Relaxed structures: Fm-3m LaBi(100) on Fm-3m CoSi2(111)

5 cells of LaBi(100) on 9 of CoSi2(111), with [001] along [1-21]; the film is strained by +1.9% and −1.9% in the plane and +0.2% along its normal. The learned potential PET-MAD placed the film on the substrate, for up to three pairs of terminations. DFT then relaxed up to 6 Å on each side of the interface, with the rest of the substrate held and the rest of the film rigid, and the same atoms of each slab alone.

The strained slab of Fm-3m LaBi(100) alone (20 Bi and 20 La atoms), relaxed in r2SCAN+rVV10:
40
Lattice="0 6.5009 0 -16.8897 -3.2504 0 0 0 23.04" pbc="T T F"
Bi -12.373 -0.328 6.508
Bi -5.617 -0.329 6.508
Bi -15.751 2.923 6.508
Bi -8.995 2.922 6.508
Bi -2.239 2.922 6.508
La -15.751 -0.328 6.667
La -8.995 -0.328 6.666
La -2.239 -0.329 6.666
La -12.373 2.922 6.666
La -5.617 2.922 6.666
Bi -15.751 -0.332 9.902
La -12.373 -0.332 9.862
Bi -8.995 -0.332 9.902
La -5.617 -0.332 9.862
Bi -2.239 -0.332 9.902
La -15.751 2.919 9.862
Bi -12.373 2.919 9.902
La -8.995 2.918 9.863
Bi -5.617 2.918 9.902
La -2.238 2.918 9.863
La -15.748 -0.34 13.218
Bi -12.376 -0.339 13.16
La -8.992 -0.34 13.218
Bi -5.62 -0.339 13.16
La -2.236 -0.34 13.218
Bi -15.753 2.911 13.16
La -12.37 2.911 13.218
Bi -8.998 2.912 13.16
La -5.614 2.911 13.218
Bi -2.242 2.911 13.16
La -12.374 -0.334 16.369
La -5.618 -0.334 16.369
La -15.752 2.916 16.369
La -8.996 2.916 16.369
La -2.24 2.916 16.369
Bi -15.75 -0.334 16.51
Bi -8.994 -0.334 16.51
Bi -2.239 -0.334 16.51
Bi -12.372 2.916 16.51
Bi -5.616 2.916 16.51
